Relaxed structures: Pm-3m TiTc(100) on Fm-3m YPo(100)

2 cells of TiTc(100) on 1 of YPo(100), with [01-1] along [011]; the film is strained by +2.1% and +2.1% in the plane and −1.3% along its normal. The learned potential PET-MAD placed the film on the substrate, for up to three pairs of terminations. DFT then relaxed up to 6 Å on each side of the interface, with the rest of the substrate held and the rest of the film rigid, and the same atoms of each slab alone.

The interface (4 Po, 8 Tc, 8 Ti and 4 Y atoms), relaxed in r2SCAN+rVV10:
24
Lattice="4.4584 0 0 0 4.4584 0 0 0 35.84" pbc="T T F"
Po 0.074 0.021 6.69
Y 2.306 2.249 7.582
Y 0.079 0.018 9.83
Po 2.297 2.248 10.656
Po 0.136 0.036 13.418
Y 2.37 2.266 13.802
Y 0.207 0.056 16.73
Po 2.436 2.285 16.936
Tc 2.444 0.057 18.734
Tc 0.214 2.287 18.734
Ti 0.219 0.059 20.18
Ti 2.447 2.288 20.227
Tc 2.45 0.059 21.725
Tc 0.222 2.288 21.725
Ti 0.225 0.06 23.229
Ti 2.455 2.289 23.234
Tc 2.456 0.06 24.769
Tc 0.227 2.29 24.769
Ti 0.229 0.061 26.236
Ti 2.458 2.29 26.236
Tc 2.458 0.059 27.879
Tc 0.229 2.288 27.879
Ti 0.23 0.054 29.131
Ti 2.459 2.284 29.131

The slab of Fm-3m YPo(100) alone (4 Po and 4 Y atoms), relaxed in r2SCAN+rVV10:
8
Lattice="4.4584 0 0 0 4.4584 0 0 0 24" pbc="T T F"
Po 0.074 0.021 6.7
Y 2.306 2.249 7.592
Y 0.079 0.018 9.84
Po 2.297 2.248 10.666
Po 0.063 0.016 13.256
Y 2.292 2.245 14.027
Y 0.061 0.015 16.358
Po 2.29 2.244 17.225

The strained slab of Pm-3m TiTc(100) alone (8 Tc and 8 Ti atoms), relaxed in r2SCAN+rVV10:
16
Lattice="4.4584 0 0 0 4.4584 0 0 0 24" pbc="T T F"
Tc 0.258 2.705 6.873
Tc 2.476 4.105 6.874
Ti 0.254 0.107 8.368
Ti 2.48 2.245 8.368
Tc 2.481 0.039 9.826
Tc 0.253 2.313 9.826
Ti 0.252 0.072 11.365
Ti 2.481 2.28 11.365
Tc 2.482 0.062 12.89
Tc 0.253 2.291 12.89
Ti 0.255 0.063 14.357
Ti 2.484 2.292 14.357
Tc 2.484 0.06 16
Tc 0.255 2.289 16
Ti 0.256 0.056 17.252
Ti 2.486 2.285 17.252

The interface (4 Po, 8 Tc, 8 Ti and 4 Y atoms), relaxed in r2SCAN+rVV10:
24
Lattice="4.4584 0 0 0 4.4584 0 0 0 36" pbc="T T F"
Po 0.074 0.021 6.551
Y 2.306 2.249 7.442
Y 0.079 0.018 9.691
Po 2.297 2.248 10.517
Po 0.077 0.012 13.12
Y 2.308 2.24 13.849
Y 0.087 0.004 16.331
Po 2.316 2.233 17.039
Ti 2.318 0.002 19.158
Ti 0.089 2.231 19.158
Tc 0.092 0.004 20.471
Tc 2.321 2.233 20.506
Ti 2.323 0.004 22.098
Ti 0.094 2.233 22.098
Tc 0.096 0.005 23.587
Tc 2.325 2.234 23.586
Ti 2.328 0.005 25.1
Ti 0.098 2.234 25.1
Tc 0.102 0.008 26.647
Tc 2.332 2.237 26.647
Ti 2.333 0.008 28.184
Ti 0.104 2.237 28.184
Tc 0.104 0.011 29.457
Tc 2.333 2.24 29.457

The strained slab of Pm-3m TiTc(100) alone (8 Tc and 8 Ti atoms), relaxed in r2SCAN+rVV10:
16
Lattice="4.4584 0 0 0 4.4584 0 0 0 24" pbc="T T F"
Ti 2.338 0 6.849
Ti 0.109 2.229 6.849
Tc 0.107 0.003 8.136
Tc 2.337 2.232 8.136
Ti 2.336 0.004 9.773
Ti 0.106 2.233 9.773
Tc 0.107 0.006 11.249
Tc 2.337 2.235 11.249
Ti 2.337 0.007 12.765
Ti 0.107 2.236 12.765
Tc 0.112 0.01 14.312
Tc 2.341 2.239 14.312
Ti 2.342 0.01 15.848
Ti 0.113 2.239 15.848
Tc 0.113 0.013 17.122
Tc 2.342 2.242 17.122
